Relaxed point defects in Y2S3Ge3Br3 (P-31m)

Each is one defect in a periodic cell, named by the atoms that it adds and removes. Nearby atoms may have rearranged, and its site needn't be the most stable one. Unless it was free, the lattice is the bulk crystal's, which may come from another functional.

Ge in place of one Br atom (Br17Ge19S18Y12, charge +2, atomic moments summing to 0.5 μB), relaxed in r2SCAN+rVV10:
66
Lattice="10.5478 6.0898 0 0 12.1795 0 0 0 14.3581" pbc="T T T"
Ge 4.859 12.466 0.636
Br 4.78 2.955 1.34
Br 7.678 5.976 1.486
Br 4.773 8.577 1.491
Br 8.244 9.995 1.535
Br 8.308 14.282 1.546
Br 1.085 6.072 1.603
Br 1.161 2.075 1.685
Br 1.255 10.095 1.674
Y 6.994 8.089 3.2
Y 10.451 10.186 3.196
Y 10.543 14.175 3.197
Y 7.021 16.109 3.25
Y 3.424 10.02 3.41
Y 3.249 2.029 3.505
S 5.794 6.021 4.527
S 9.367 8.079 4.548
S 9.361 16.248 4.547
S 2.287 4.204 4.61
S 2.34 7.951 4.623
S 5.849 10.178 4.585
S 2.149 12.072 4.632
S 9.266 12.199 4.576
S 5.737 14.109 4.591
Ge 5.8 6.068 6.773
Ge 9.325 8.111 6.787
Ge 5.859 10.149 6.835
Ge 9.38 12.178 6.812
Ge 5.845 14.194 6.843
Ge 9.348 16.243 6.798
Ge 2.29 4.061 6.863
Ge 2.317 8.131 6.871
Ge 2.33 12.176 6.879
Ge 8.145 6.094 7.509
Ge 8.218 14.221 7.536
Ge 1.128 2.033 7.575
Ge 4.66 4.042 7.552
Ge 1.15 6.111 7.628
Ge 4.684 8.138 7.555
Ge 1.148 10.163 7.606
Ge 8.218 10.153 7.558
Ge 4.673 12.177 7.587
S 8.372 6.167 9.733
S 1.201 2.032 9.817
S 4.709 4.224 9.783
S 4.706 8.084 9.797
S 1.181 10.227 9.844
S 8.213 10.249 9.789
S 4.705 12.208 9.822
S 8.226 14.215 9.766
S 1.258 6.124 9.854
Y 3.59 2.169 11.09
Y 7.139 4.167 11.078
Y 7.111 8.14 11.127
Y 3.572 10.115 11.137
Y 0.018 4.09 11.195
Y 0.011 8.149 11.201
Br 5.988 14.253 12.563
Br 5.934 6.123 12.672
Br 5.893 10.141 12.731
Br 2.319 3.942 12.814
Br 9.356 8.2 12.771
Br 2.289 8.345 12.842
Br 9.525 12.204 12.812
Br 9.347 16.223 12.772
Br 2.924 12.301 13.196

Ge in place of one Br atom (Br17Ge19S18Y12, charge -2, atomic moments summing to 0.6 μB), loosely relaxed in r2SCAN+rVV10:
66
Lattice="10.5478 6.0898 0 0 12.1795 0 0 0 14.3581" pbc="T T T"
Br 4.87 4.435 1.361
Br 0.984 2.437 1.535
Br 8.463 14.788 1.581
Br 0.936 6.257 1.706
Br 8.107 10.143 1.664
S 3.902 12.541 1.748
Br 7.859 6.624 1.792
Br 1.075 10.352 1.822
Br 4.513 8.6 1.876
Ge 6.151 12.644 2.542
Y 3.435 2.697 2.81
Y 7.099 4.439 3.24
Y 10.343 10.316 3.322
Y 0.041 8.294 3.42
Y 3.316 10.596 3.481
Y 6.673 8.58 3.706
S 5.797 11.099 4.26
S 5.679 14.522 4.276
S 2.198 4.231 4.606
S 5.695 6.199 4.703
S 2.415 8.24 4.716
S 9.222 8.28 4.671
S 9.221 12.374 4.675
S 9.359 16.421 4.73
Ge 2.316 11.782 6.273
Ge 5.879 9.56 6.572
Ge 5.823 13.732 6.577
Ge 2.309 3.786 6.832
Ge 5.749 5.818 6.928
Ge 9.362 7.969 6.908
Ge 9.278 12 6.925
Ge 2.292 7.923 6.956
Ge 9.34 16.063 6.966
Ge 1.247 1.631 7.346
Ge 4.591 11.635 7.303
Ge 4.731 3.642 7.426
Ge 1.106 5.843 7.557
Ge 8.123 5.93 7.604
Ge 1.176 10.018 7.596
Ge 8.097 14.057 7.608
Ge 8.077 9.936 7.65
Ge 4.643 7.85 7.813
S 1.247 1.869 9.632
S 4.655 11.894 9.628
S 4.738 3.869 9.683
S 1.223 5.985 9.8
S 8.241 6.04 9.849
S 1.137 10.108 9.85
S 8.177 10.127 9.903
S 8.164 14.04 9.877
S 4.598 7.798 10.062
Y 3.589 13.956 10.982
Y 0.073 3.872 11.073
Y 7.03 16.135 11.134
Y 7.038 8.06 11.227
Y 3.501 10.013 11.165
Y 10.544 14.099 11.154
Br 2.383 3.754 12.649
Br 9.326 16.061 12.748
Br 6.076 5.97 12.824
Br 9.373 8.121 12.799
Br 9.63 11.991 12.794
Br 2.494 12.087 12.768
Br 5.796 14.182 12.758
Br 2.187 8.204 12.913
Br 5.774 9.953 12.858

S in place of one Y atom (Br18Ge18S19Y11, charge +1), loosely relaxed in r2SCAN+rVV10:
66
Lattice="10.5478 6.0898 0 0 12.1795 0 0 0 14.3581" pbc="T T T"
Br 4.675 3.99 1.6
Br 8.123 6.103 1.586
Br 4.756 8.27 1.559
Br 1.24 9.995 1.567
Br 4.49 12.175 1.566
Br 8.248 14.231 1.582
Br 1.01 2.177 1.75
Br 1.095 5.856 1.748
Br 8.429 10.17 1.75
Y 3.366 2.013 3.072
Y 0.066 7.99 3.056
Y 7.07 8.228 3.058
Y 7.019 16.219 3.126
Y 3.496 10.144 3.235
S 10.538 10.129 3.687
S 5.996 6.165 4.521
S 9.429 11.892 4.549
S 5.709 14.25 4.514
S 9.361 16.027 4.527
S 2.069 4.152 4.555
S 2.375 8.018 4.567
S 9.563 8.285 4.552
S 5.9 10.219 4.562
S 2.223 12.18 4.572
Ge 5.843 6.11 6.74
Ge 5.861 14.197 6.734
Ge 9.414 16.231 6.745
Ge 2.267 4.048 6.846
Ge 2.349 8.136 6.794
Ge 9.397 8.173 6.839
Ge 5.859 10.147 6.793
Ge 9.426 12.118 6.843
Ge 2.373 12.18 6.798
Ge 4.702 4.044 7.455
Ge 8.178 6.078 7.459
Ge 4.696 8.141 7.541
Ge 1.199 10.161 7.544
Ge 4.703 12.189 7.545
Ge 8.225 14.236 7.474
Ge 1.181 2.007 7.62
Ge 1.196 6.123 7.612
Ge 8.188 10.153 7.622
S 4.623 4.13 9.69
S 8.298 6.125 9.693
S 8.173 14.123 9.708
S 1.124 1.983 9.838
S 1.242 6.093 9.829
S 4.664 8.075 9.766
S 1.138 10.207 9.769
S 8.173 10.238 9.838
S 4.746 12.196 9.771
Y 7.028 4.072 11.049
Y 3.527 2.05 11.148
Y 7.038 8.116 11.143
Y 3.518 10.158 11.147
Y 10.533 14.225 11.149
Y 0 4.073 11.229
Br 5.969 6.063 12.697
Br 5.836 14.347 12.71
Br 9.282 16.176 12.7
Br 2.304 3.952 12.793
Br 2.272 8.238 12.753
Br 9.29 8.226 12.791
Br 5.807 10.046 12.75
Br 2.475 12.196 12.75
Br 9.505 12.217 12.798

S in place of one Y atom (Br18Ge18S19Y11, charge -1), relaxed in r2SCAN+rVV10:
66
Lattice="10.5478 6.0898 0 0 12.1795 0 0 0 14.3581" pbc="T T T"
Br 1.209 6.141 1.486
Br 1.118 2.058 1.598
Br 4.717 3.988 1.578
Br 8.069 6.011 1.57
Br 4.733 8.185 1.635
Br 1.282 10.2 1.591
Br 4.626 12.244 1.594
Br 8.232 14.28 1.627
Br 8.196 10.097 1.663
Y 0.165 8.068 2.915
Y 3.298 2.061 3.016
Y 7.155 8.17 3.129
Y 6.98 4.066 3.24
Y 3.609 10.194 3.191
S 0.136 4.135 4.339
S 2.203 4.398 4.544
S 5.641 6.093 4.527
S 2.399 8.146 4.545
S 5.989 10.271 4.547
S 2.26 12.183 4.536
S 9.221 7.346 4.646
S 9.72 12.04 4.578
S 5.617 14.291 4.591
S 9.22 15.705 4.668
Ge 5.924 6.111 6.729
Ge 9.4 8.108 6.684
Ge 2.404 4.133 6.826
Ge 2.367 8.175 6.774
Ge 5.877 10.156 6.768
Ge 2.42 12.244 6.757
Ge 5.896 14.25 6.799
Ge 9.438 16.296 6.811
Ge 9.429 12.22 6.856
Ge 1.199 2.096 7.462
Ge 8.244 6.157 7.538
Ge 4.725 8.13 7.515
Ge 8.243 10.143 7.457
Ge 1.246 10.218 7.525
Ge 4.744 12.211 7.532
Ge 4.769 4.102 7.566
Ge 1.209 6.154 7.601
Ge 8.264 14.3 7.566
S 1.143 2.043 9.708
S 8.236 10.087 9.701
S 4.62 4.127 9.801
S 8.153 5.991 9.786
S 1.271 6.134 9.831
S 4.68 8.104 9.755
S 1.128 10.202 9.764
S 4.709 12.18 9.77
S 8.119 14.073 9.8
Y 3.473 2.02 11.121
Y 7.042 8.077 11.134
Y 3.509 10.139 11.134
Y 10.544 10.165 11.144
Y 10.515 14.226 11.146
Y 6.983 16.184 11.172
Br 5.79 10.008 12.741
Br 2.444 12.173 12.735
Br 9.478 12.184 12.745
Br 2.264 3.925 12.76
Br 5.963 6.072 12.768
Br 9.305 8.25 12.752
Br 2.251 8.257 12.761
Br 5.743 14.27 12.773
Br 9.284 16.132 12.774

S in place of one Y atom (Br18Ge18S19Y11, charge -3), loosely relaxed in r2SCAN+rVV10:
66
Lattice="10.5478 6.0898 0 0 12.1795 0 0 0 14.3581" pbc="T T T"
Br 7.921 10.259 1.252
Br 1.098 6.176 1.548
Br 1.149 2.064 1.567
Br 4.75 4.048 1.612
Br 8.067 6.187 1.608
Br 1.101 10.133 1.635
Br 4.523 12.295 1.646
Br 8.193 14.425 1.603
Br 4.777 8.212 1.69
Y 7.327 8.515 3.148
Y 3.459 10.185 3.105
Y 10.536 14.053 3.126
Y 3.249 2.22 3.164
Y 7.02 4.191 3.269
S 9.327 9.815 4.476
S 5.745 10.318 4.515
S 2.428 4.331 4.585
S 5.989 6.305 4.622
S 9.6 7.687 4.595
S 2.332 8.146 4.563
S 2.303 12.209 4.576
S 5.743 14.342 4.578
S 9.437 16.323 4.593
S 8.93 12.561 4.658
Ge 2.356 3.93 6.708
Ge 5.954 10.048 6.705
Ge 9.437 12.14 6.748
Ge 5.873 5.97 6.811
Ge 9.423 7.76 6.832
Ge 2.399 8.022 6.781
Ge 2.404 12.038 6.786
Ge 5.865 14.123 6.782
Ge 9.374 16.05 6.798
Ge 8.405 9.96 7.057
Ge 1.228 1.894 7.518
Ge 1.227 5.98 7.494
Ge 4.764 8.053 7.507
Ge 1.195 10.022 7.537
Ge 4.751 12.056 7.515
Ge 4.673 3.939 7.562
Ge 8.213 14.059 7.583
Ge 8.188 5.847 7.663
S 8.358 9.939 9.504
S 1.199 6.141 9.743
S 1.286 2.053 9.754
S 4.741 4.164 9.807
S 4.698 8.13 9.752
S 1.18 10.222 9.778
S 4.787 12.224 9.762
S 8.211 14.279 9.829
S 8.359 6.047 9.883
Y 10.529 10.157 11.045
Y 3.577 2.083 11.142
Y 0.035 8.144 11.143
Y 7.101 8.181 11.054
Y 3.554 10.19 11.105
Y 7.06 4.103 11.224
Br 2.267 3.96 12.723
Br 9.335 8.271 12.723
Br 5.837 10.077 12.675
Br 2.535 12.206 12.746
Br 9.528 12.182 12.701
Br 6.009 6.177 12.758
Br 2.32 8.291 12.762
Br 5.815 14.347 12.821
Br 9.363 16.132 12.816

S in place of one Ge atom (Br18Ge17S19Y12, charge -2), loosely relaxed in r2SCAN+rVV10:
66
Lattice="10.5478 6.0898 0 0 12.1795 0 0 0 14.3581" pbc="T T T"
Br 1.191 2.405 1.415
Br 4.798 4.138 1.543
Br 0.96 6.204 1.568
Br 7.995 6.25 1.614
Br 8.193 10.16 1.584
Br 8.24 14.438 1.603
Br 4.476 8.587 1.848
Br 1.21 10.233 1.84
Br 4.42 12.248 1.821
Y 3.407 2.299 3.152
Y 7.028 4.193 3.238
Y 6.842 8.304 3.193
Y 10.506 10.22 3.225
Y 10.523 14.281 3.238
Y 3.259 10.57 3.846
S 1.939 12.839 4.545
S 2.311 4.349 4.575
S 5.779 6.182 4.591
S 2.29 8.103 4.63
S 9.156 8.333 4.567
S 9.282 12.269 4.591
S 5.808 14.318 4.559
S 9.403 16.382 4.611
S 5.896 10.396 4.662
Ge 9.654 7.863 6.742
S 3.067 10.675 6.723
Ge 2.196 3.587 6.784
Ge 5.87 5.889 6.817
Ge 2.393 7.686 6.827
Ge 6.081 9.901 6.838
Ge 9.406 11.986 6.813
Ge 5.784 14.102 6.787
Ge 9.368 16.07 6.829
Ge 1.599 1.15 6.878
Ge 4.564 3.917 7.526
Ge 8.235 5.972 7.515
Ge 4.749 7.959 7.528
Ge 8.424 9.855 7.544
Ge 8.179 14.019 7.519
Ge 1.19 5.71 7.561
Ge 4.83 11.9 7.592
Ge 1.205 9.672 7.665
S 1.335 2.455 9.538
S 4.712 4.206 9.746
S 8.282 6.135 9.76
S 1.228 6.183 9.765
S 4.708 8.174 9.769
S 1.137 10.248 9.801
S 8.228 10.246 9.762
S 4.666 12.232 9.774
S 8.206 14.228 9.759
Y 3.404 2.171 11.048
Y 0.082 4.065 11.098
Y 7.031 4.1 11.109
Y 7.093 8.175 11.106
Y 3.524 10.187 11.162
Y 10.541 14.213 11.166
Br 6.017 6.149 12.734
Br 9.351 8.245 12.744
Br 9.479 12.205 12.746
Br 2.461 12.251 12.713
Br 5.76 14.372 12.701
Br 9.318 16.176 12.747
Br 2.342 4.098 12.772
Br 2.263 8.298 12.811
Br 5.807 10.049 12.768

S in place of one Ge atom (Br18Ge17S19Y12, charge -4), loosely relaxed in r2SCAN+rVV10:
66
Lattice="10.5478 6.0898 0 0 12.1795 0 0 0 14.3581" pbc="T T T"
Br 1.246 2.239 1.542
Br 4.766 4.055 1.584
Br 1.004 6.178 1.587
Br 8.038 6.191 1.6
Br 1.22 10.076 1.648
Br 8.274 10.105 1.592
Br 4.488 12.276 1.581
Br 8.22 14.366 1.641
Br 4.715 8.44 1.678
Y 3.492 2.135 3.264
Y 0.025 4.087 3.252
Y 7.006 4.166 3.253
Y 7.024 8.243 3.289
Y 10.504 14.247 3.269
Y 3.437 10.375 3.396
S 2.388 4.266 4.531
S 5.804 6.184 4.574
S 9.366 8.199 4.569
S 5.834 10.266 4.609
S 9.317 12.211 4.588
S 5.901 14.287 4.567
S 9.367 16.329 4.598
S 2.224 8.278 4.683
S 2.372 12.414 4.661
Ge 2.392 3.555 6.774
Ge 5.923 6.276 6.836
Ge 9.448 12.099 6.848
Ge 6.033 14.393 6.83
Ge 9.386 16.297 6.848
Ge 2.364 7.735 6.873
Ge 9.906 8.114 6.872
Ge 5.88 10.449 6.87
Ge 2.065 13.161 7.023
Ge 4.737 4.204 7.489
Ge 1.264 5.641 7.493
Ge 8.321 6.268 7.506
Ge 4.687 8.358 7.497
Ge 8.277 10.019 7.472
Ge 4.585 12.572 7.535
Ge 8.341 14.218 7.552
S 2.789 10.682 7.739
Ge 0.926 9.515 7.841
S 1.381 2.225 9.533
S 1.121 6.029 9.734
S 4.555 8.075 9.725
S 8.178 10.17 9.747
S 4.738 4.181 9.755
S 8.137 6.193 9.762
S 4.892 12.365 9.791
S 8.104 14.108 9.792
S 0.539 10.112 9.972
Y 3.234 10.322 10.554
Y 3.487 2.118 11.041
Y 0.043 3.864 10.998
Y 7.066 4.096 11.082
Y 6.891 8.231 11.109
Y 10.44 13.993 11.251
Br 5.504 10.134 12.544
Br 2.368 12.177 12.535
Br 2.289 8.334 12.578
Br 5.972 6.13 12.741
Br 9.215 8.187 12.723
Br 2.242 3.978 12.768
Br 9.429 11.949 12.792
Br 5.749 14.44 12.769
Br 9.208 15.984 12.885

S in place of one Ge atom (Br18Ge17S19Y12, charge +1, atomic moments summing to 0.6 μB), loosely relaxed in r2SCAN+rVV10:
66
Lattice="10.5478 6.0898 0 0 12.1795 0 0 0 14.3581" pbc="T T T"
Br 4.719 3.943 1.594
Br 1.048 6.087 1.591
Br 8.053 6.083 1.558
Br 4.702 8.234 1.599
Br 8.25 10.043 1.579
Br 8.26 14.304 1.58
Br 1.21 2.044 1.695
Br 1.209 10.133 1.695
Br 4.505 12.175 1.673
Y 7.019 8.105 3.168
Y 10.522 10.154 3.192
Y 10.53 14.2 3.201
Y 7.03 16.237 3.178
Y 3.52 2.076 3.251
Y 3.508 10.106 3.257
S 9.381 8.061 4.548
S 2.364 4.161 4.557
S 5.799 6.082 4.555
S 2.361 8.023 4.575
S 5.9 10.2 4.553
S 9.297 12.174 4.567
S 5.903 14.146 4.553
S 9.387 16.287 4.557
S 2.237 12.2 4.772
Ge 2.373 4.095 6.78
Ge 5.869 6.087 6.783
Ge 2.339 8.08 6.801
Ge 9.344 8.089 6.77
Ge 5.857 10.089 6.775
S 2.42 12.219 6.827
Ge 9.372 12.166 6.795
Ge 5.885 14.26 6.775
Ge 9.341 16.221 6.781
Ge 1.148 2.141 7.549
Ge 4.805 12.202 7.53
Ge 4.706 4.075 7.552
Ge 1.143 6.079 7.572
Ge 8.186 6.073 7.556
Ge 4.68 8.099 7.557
Ge 1.117 10.045 7.561
Ge 8.214 10.14 7.556
Ge 8.217 14.204 7.556
S 4.648 12.178 9.726
S 1.132 1.957 9.75
S 4.651 4.125 9.778
S 1.234 6.097 9.796
S 8.269 6.095 9.782
S 4.662 8.073 9.785
S 1.136 10.229 9.77
S 8.167 10.211 9.78
S 8.153 14.155 9.782
Y 10.532 14.224 11.141
Y 3.512 2.05 11.159
Y 7.028 4.07 11.155
Y 7.036 8.121 11.158
Y 3.503 10.128 11.17
Y 10.538 10.163 11.156
Br 5.804 10.071 12.745
Br 2.455 12.187 12.748
Br 5.799 14.298 12.743
Br 2.27 3.954 12.77
Br 5.957 6.098 12.753
Br 2.256 8.231 12.78
Br 9.327 8.22 12.753
Br 9.487 12.188 12.753
Br 9.314 16.151 12.755

S in place of one Ge atom (Br18Ge17S19Y12, charge -3, atomic moments summing to 0.6 μB), loosely relaxed in r2SCAN+rVV10:
66
Lattice="10.5478 6.0898 0 0 12.1795 0 0 0 14.3581" pbc="T T T"
Br 1.24 2.369 1.429
Br 4.84 4.155 1.531
Br 0.956 6.161 1.56
Br 8.026 6.278 1.626
Br 8.238 10.143 1.611
Br 8.256 14.435 1.599
Br 1.224 10.179 1.829
Br 4.416 12.209 1.798
Br 4.545 8.551 1.856
Y 3.497 2.279 3.142
Y 7.071 4.212 3.246
Y 0.004 4.081 3.256
Y 6.894 8.322 3.278
Y 10.529 14.228 3.256
Y 3.252 10.486 3.852
S 2.381 4.341 4.542
S 5.869 14.342 4.547
S 5.818 6.183 4.607
S 2.301 7.983 4.6
S 9.246 8.27 4.604
S 9.297 12.222 4.596
S 2.041 12.828 4.552
S 9.438 16.349 4.615
S 5.854 10.381 4.677
S 2.885 10.543 6.668
Ge 2.325 3.614 6.751
Ge 2.407 7.609 6.817
Ge 9.769 7.957 6.837
Ge 9.401 11.995 6.834
Ge 5.852 14.207 6.795
Ge 9.354 16.091 6.841
Ge 1.806 1.173 6.872
Ge 5.938 6.067 6.851
Ge 5.917 10.241 6.93
Ge 4.672 4.052 7.511
Ge 1.195 5.646 7.539
Ge 8.316 6.05 7.525
Ge 4.746 8.136 7.521
Ge 8.309 9.907 7.532
Ge 4.332 12.266 7.48
Ge 8.201 14.054 7.52
Ge 1.106 9.535 7.621
S 1.307 2.38 9.563
S 1.209 6.125 9.749
S 4.582 12.239 9.733
S 4.709 4.166 9.757
S 8.255 6.122 9.781
S 4.651 8.126 9.782
S 1.103 10.19 9.756
S 8.206 10.227 9.783
S 8.186 14.196 9.769
Y 3.388 2.128 11.051
Y 0.062 4.024 11.082
Y 7.022 4.078 11.106
Y 7.046 8.172 11.096
Y 3.486 10.203 11.101
Y 10.543 14.182 11.131
Br 5.76 10.06 12.75
Br 2.404 12.221 12.721
Br 9.49 12.184 12.745
Br 5.75 14.352 12.712
Br 9.314 16.135 12.745
Br 2.316 4.07 12.778
Br 6.021 6.133 12.75
Br 9.301 8.248 12.76
Br 2.257 8.292 12.788

Br in place of one Y atom (Br19Ge18S18Y11, charge -2), loosely relaxed in r2SCAN+rVV10:
66
Lattice="10.5478 6.0898 0 0 12.1795 0 0 0 14.3581" pbc="T T T"
Br 1.285 1.722 1.255
Br 1.132 6.031 1.55
Br 4.704 3.902 1.586
Br 8.008 5.985 1.6
Br 4.689 8.154 1.591
Br 1.108 9.9 1.644
Br 8.251 10.012 1.567
Br 8.186 14.246 1.577
Br 4.576 12.18 1.699
Y 3.144 2.064 3.095
Y 7.085 8.206 3.057
Y 3.421 10.104 3.143
Y 10.488 13.831 3.166
Y 6.962 16.126 3.243
Br 0.651 3.218 4.324
S 2.756 4.477 4.595
S 5.857 6.072 4.593
S 2.306 8.052 4.589
S 5.751 10.042 4.587
S 2.187 12.085 4.557
S 9.065 12.074 4.599
S 5.681 14.112 4.575
S 9.306 16.029 4.604
S 9.261 7.644 4.655
Ge 9.419 12.355 6.717
Ge 2.49 4.275 6.811
Ge 5.933 6.223 6.809
Ge 9.374 8.223 6.802
Ge 2.4 8.281 6.795
Ge 5.927 10.287 6.79
Ge 2.416 12.32 6.754
Ge 5.919 14.369 6.77
Ge 9.419 16.358 6.802
Ge 1.238 2.22 7.402
Ge 1.207 6.264 7.522
Ge 4.763 8.276 7.542
Ge 1.23 10.308 7.529
Ge 8.289 10.322 7.498
Ge 4.758 12.339 7.503
Ge 4.792 4.207 7.613
Ge 8.249 6.211 7.593
Ge 8.271 14.359 7.581
S 1.201 2.098 9.664
S 8.174 10.134 9.746
S 4.696 12.175 9.743
S 4.688 4.136 9.845
S 1.152 6.133 9.765
S 8.256 6.064 9.831
S 4.652 8.03 9.776
S 1.124 10.2 9.771
S 8.121 14.157 9.822
Y 3.501 2.03 11.112
Y 7.025 8.119 11.142
Y 3.51 10.125 11.092
Y 10.534 10.164 11.109
Y 10.516 14.224 11.139
Y 7.03 4.058 11.193
Br 2.271 3.965 12.708
Br 2.26 8.248 12.741
Br 9.321 8.234 12.713
Br 5.774 10.038 12.74
Br 2.484 12.152 12.68
Br 9.497 12.187 12.743
Br 5.966 6.11 12.781
Br 5.771 14.304 12.763
Br 9.313 16.137 12.796

Br in place of one Y atom (Br19Ge18S18Y11, charge -4), relaxed in r2SCAN+rVV10:
66
Lattice="10.5478 6.0898 0 0 12.1795 0 0 0 14.3581" pbc="T T T"
Br 1.555 9.403 1.151
Br 8.191 10.056 1.517
Br 1.109 1.724 1.578
Br 4.682 3.929 1.593
Br 8.188 6.016 1.626
Br 8.26 14.336 1.605
Br 0.963 5.89 1.67
Br 4.869 8.099 1.708
Br 4.518 12.089 1.684
Y 3.223 2.062 3.132
Y 6.968 4.074 3.21
Y 0.055 7.88 3.197
Y 7.288 8.224 3.182
Y 3.359 10.013 3.211
Br 0.733 10.641 4.033
S 5.792 6.133 4.521
S 2.53 7.638 4.497
S 5.841 10.031 4.584
S 9.307 11.927 4.556
S 5.578 14.464 4.592
S 1.85 3.735 4.66
S 9.356 7.47 4.709
S 3.363 12.196 4.906
S 8.699 15.258 4.991
Ge 2.411 4.119 6.722
Ge 5.952 6.132 6.725
Ge 2.41 8.095 6.658
Ge 9.442 8.224 6.746
Ge 9.385 12.28 6.684
Ge 5.879 10.198 6.792
Ge 5.836 14.233 6.789
Ge 2.337 12.257 6.869
Ge 9.292 16.29 6.871
Ge 1.164 10.142 7.258
Ge 4.757 4.104 7.528
Ge 1.172 6.122 7.471
Ge 8.266 6.24 7.545
Ge 4.748 8.153 7.491
Ge 8.255 10.246 7.478
Ge 1.23 2.168 7.576
Ge 4.648 12.207 7.625
Ge 8.189 14.262 7.619
S 1.196 9.95 9.568
S 1.138 5.935 9.722
S 4.67 7.961 9.731
S 8.212 9.967 9.734
S 1.117 1.819 9.821
S 4.619 3.994 9.793
S 8.116 5.922 9.796
S 4.858 12.094 9.892
S 8.062 13.947 9.891
Y 3.488 10.04 11.022
Y 10.514 14.09 11.023
Y 7 7.988 11.128
Y 10.532 10.024 11.13
Y 3.487 14.08 11.132
Y 6.989 16.079 11.145
Br 2.335 7.985 12.508
Br 2.431 12.009 12.71
Br 9.34 16.018 12.703
Br 2.249 3.801 12.778
Br 5.997 5.962 12.798
Br 9.26 8.145 12.764
Br 5.703 9.859 12.753
Br 9.569 12.087 12.751
Br 5.713 14.253 12.844

Br in place of one Y atom (Br19Ge18S18Y11, charge -3, atomic moments summing to 0.7 μB), relaxed in r2SCAN+rVV10:
66
Lattice="10.5478 6.0898 0 0 12.1795 0 0 0 14.3581" pbc="T T T"
Br 1.568 9.419 1.165
Br 8.173 10.171 1.436
Br 1.084 1.705 1.563
Br 4.668 3.976 1.609
Br 8.205 6.058 1.634
Br 8.299 14.354 1.572
Br 0.982 5.854 1.658
Br 4.923 8.123 1.727
Br 4.553 12.104 1.683
Y 3.232 2.042 3.071
Y 7.367 8.34 3.126
Y 6.998 4.07 3.17
Y 0.089 7.86 3.187
Y 3.391 10.018 3.219
Br 0.74 10.612 4.083
S 2.599 7.609 4.483
S 9.408 11.876 4.549
S 1.803 3.755 4.615
S 6.077 6.211 4.577
S 9.58 7.754 4.639
S 5.915 10.13 4.57
S 5.416 14.737 4.693
S 3.38 12.221 4.906
S 8.68 15.153 4.944
Ge 2.321 8.001 6.638
Ge 2.289 4.038 6.703
Ge 9.305 12.184 6.682
Ge 5.818 6.048 6.761
Ge 9.323 8.136 6.753
Ge 5.805 10.113 6.777
Ge 2.299 12.191 6.848
Ge 5.791 14.162 6.818
Ge 9.246 16.198 6.829
Ge 1.118 10.077 7.229
Ge 1.074 6.035 7.497
Ge 4.645 8.08 7.492
Ge 8.161 10.157 7.51
Ge 1.111 2.046 7.596
Ge 4.648 3.977 7.571
Ge 8.137 6.1 7.562
Ge 4.601 12.13 7.623
Ge 8.146 14.187 7.625
S 1.208 9.966 9.548
S 1.202 5.949 9.741
S 4.712 8.01 9.731
S 1.163 1.866 9.836
S 4.613 4.079 9.837
S 8.251 5.959 9.802
S 8.232 10.012 9.762
S 4.864 12.125 9.884
S 8.069 13.956 9.893
Y 3.49 10.072 11.028
Y 10.539 14.114 11.02
Y 7.029 8.021 11.143
Y 7.024 16.113 11.142
Y 0.006 3.973 11.167
Y 3.53 14.111 11.17
Br 2.35 8.001 12.502
Br 5.715 9.885 12.744
Br 2.445 12.04 12.719
Br 9.56 12.125 12.745
Br 9.377 16.066 12.677
Br 2.264 3.813 12.809
Br 6.027 5.981 12.788
Br 9.289 8.156 12.774
Br 5.768 14.28 12.845

Br in place of one Ge atom (Br19Ge17S18Y12, charge +1), loosely relaxed in r2SCAN+rVV10:
66
Lattice="10.5478 6.0898 0 0 12.1795 0 0 0 14.3581" pbc="T T T"
Br 8.338 6.089 1.542
Br 4.689 12.188 1.514
Br 4.894 3.966 1.575
Br 4.908 8.219 1.577
Br 8.427 10.079 1.618
Br 8.433 14.295 1.622
Br 1.243 6.105 1.693
Br 1.375 2.028 1.769
Br 1.387 10.168 1.771
Y 7.232 8.07 3.141
Y 7.214 16.297 3.135
Y 3.796 10.167 3.226
Y 3.778 14.202 3.226
Y 0.14 4.062 3.255
Y 0.144 8.152 3.265
S 5.932 6.1 4.535
S 6.207 10.111 4.528
S 6.174 14.282 4.538
S 9.538 8.066 4.642
S 9.457 12.194 4.614
S 9.514 16.311 4.648
S 2.486 4.043 4.652
S 2.476 8.183 4.669
S 3.443 12.183 4.989
Ge 5.823 10.047 6.713
Ge 5.845 14.205 6.73
Ge 5.771 6.025 6.756
Ge 9.112 8.158 6.824
Ge 9.343 12.134 6.834
Ge 9.108 16.136 6.83
Ge 2.307 3.999 6.862
Ge 2.301 8.116 6.882
Br 1.107 12.147 6.881
Ge 4.638 12.137 6.948
Ge 4.649 8.077 7.541
Ge 4.648 3.99 7.551
Ge 1.107 6.061 7.639
Ge 8.063 6.062 7.6
Ge 8.073 10.193 7.606
Ge 8.092 14.097 7.623
Ge 0.794 2.265 7.803
Ge 0.786 9.868 7.838
S 3.907 12.195 9.101
S 4.664 4.161 9.77
S 8.232 6.109 9.82
S 4.693 8.086 9.766
S 8.165 10.235 9.832
S 8.165 14.167 9.849
S 1.192 6.117 9.875
S 0.923 1.986 9.955
S 0.914 10.235 9.974
Y 3.474 2.038 10.988
Y 3.474 10.176 10.991
Y 7.001 4.076 11.197
Y 7.015 8.144 11.2
Y 10.49 10.213 11.308
Y 10.487 14.182 11.331
Br 5.741 10.183 12.627
Br 5.735 14.214 12.627
Br 2.328 3.917 12.743
Br 2.505 12.199 12.652
Br 5.93 6.109 12.789
Br 2.33 8.299 12.754
Br 9.257 8.247 12.854
Br 9.45 12.188 12.945
Br 9.238 16.144 12.862
